Relaxed structures: Y2Mn3RuSi4

In Y2Mn3RuSi4, every Ru atom was replaced by Co, Ni or Os. Each began in the structure of Y2Mn3RuSi4, and the atoms and the lattice relaxed within its symmetry.

Y2Mn3RuSi4 (P-4m2), spin-polarized, relaxed in r2SCAN:
{"group": "P-4m2", "cell": {"a": 3.928, "c": 10.399}, "sites": [["Mn", "1a", 0, 0, 0], ["Mn", "1b", 0.5, 0.5, 0], ["Mn", "1c", 0.5, 0.5, 0.5], ["Ru", "1d", 0, 0, 0.5], ["Si", "2g", 0, 0.5, 0.6318], ["Si", "2g", 0, 0.5, 0.8691], ["Y", "2g", 0, 0.5, 0.2485]]}

Y2Mn3RuSi4 (P-4m2), spin-polarized, relaxed in HSE06 (doubtful):
{"group": "P-4m2", "cell": {"a": 4.011, "c": 10.661}, "sites": [["Mn", "1a", 0, 0, 0], ["Mn", "1b", 0.5, 0.5, 0], ["Mn", "1c", 0.5, 0.5, 0.5], ["Ru", "1d", 0, 0, 0.5], ["Si", "2g", 0, 0.5, 0.6293], ["Si", "2g", 0, 0.5, 0.8528], ["Y", "2g", 0, 0.5, 0.2565]]}

Y2Mn3RuSi4 (P-4m2), spin-polarized, relaxed in HISS (doubtful):
{"group": "P-4m2", "cell": {"a": 4.02, "c": 10.697}, "sites": [["Mn", "1a", 0, 0, 0], ["Mn", "1b", 0.5, 0.5, 0], ["Mn", "1c", 0.5, 0.5, 0.5], ["Ru", "1d", 0, 0, 0.5], ["Si", "2g", 0, 0.5, 0.6298], ["Si", "2g", 0, 0.5, 0.8505], ["Y", "2g", 0, 0.5, 0.2582]]}

Y2Mn3NiSi4 (P-4m2), spin-polarized, relaxed in HSE06 (doubtful):
{"group": "P-4m2", "cell": {"a": 3.999, "c": 10.589}, "sites": [["Mn", "1a", 0, 0, 0], ["Mn", "1b", 0.5, 0.5, 0], ["Mn", "1c", 0.5, 0.5, 0.5], ["Ni", "1d", 0, 0, 0.5], ["Si", "2g", 0, 0.5, 0.6292], ["Si", "2g", 0, 0.5, 0.8519], ["Y", "2g", 0, 0.5, 0.2589]]}

Y2Mn3NiSi4 (P-4m2), spin-polarized, relaxed in HISS (doubtful):
{"group": "P-4m2", "cell": {"a": 4.001, "c": 10.627}, "sites": [["Mn", "1a", 0, 0, 0], ["Mn", "1b", 0.5, 0.5, 0], ["Mn", "1c", 0.5, 0.5, 0.5], ["Ni", "1d", 0, 0, 0.5], ["Si", "2g", 0, 0.5, 0.6302], ["Si", "2g", 0, 0.5, 0.8502], ["Y", "2g", 0, 0.5, 0.2595]]}

Y2Mn3OsSi4 (P-4m2), spin-polarized, relaxed in r2SCAN:
{"group": "P-4m2", "cell": {"a": 3.932, "c": 10.386}, "sites": [["Mn", "1a", 0, 0, 0], ["Mn", "1b", 0.5, 0.5, 0], ["Mn", "1c", 0.5, 0.5, 0.5], ["Os", "1d", 0, 0, 0.5], ["Si", "2g", 0, 0.5, 0.6319], ["Si", "2g", 0, 0.5, 0.8692], ["Y", "2g", 0, 0.5, 0.2485]]}

Y2Mn3OsSi4 (P-4m2), spin-polarized, relaxed in HSE06 (doubtful):
{"group": "P-4m2", "cell": {"a": 4.012, "c": 10.649}, "sites": [["Mn", "1a", 0, 0, 0], ["Mn", "1b", 0.5, 0.5, 0], ["Mn", "1c", 0.5, 0.5, 0.5], ["Os", "1d", 0, 0, 0.5], ["Si", "2g", 0, 0.5, 0.6287], ["Si", "2g", 0, 0.5, 0.8528], ["Y", "2g", 0, 0.5, 0.2564]]}

Y2Mn3OsSi4 (P-4m2), spin-polarized, relaxed in HISS (doubtful):
{"group": "P-4m2", "cell": {"a": 4.017, "c": 10.675}, "sites": [["Mn", "1a", 0, 0, 0], ["Mn", "1b", 0.5, 0.5, 0], ["Mn", "1c", 0.5, 0.5, 0.5], ["Os", "1d", 0, 0, 0.5], ["Si", "2g", 0, 0.5, 0.6286], ["Si", "2g", 0, 0.5, 0.8505], ["Y", "2g", 0, 0.5, 0.2579]]}
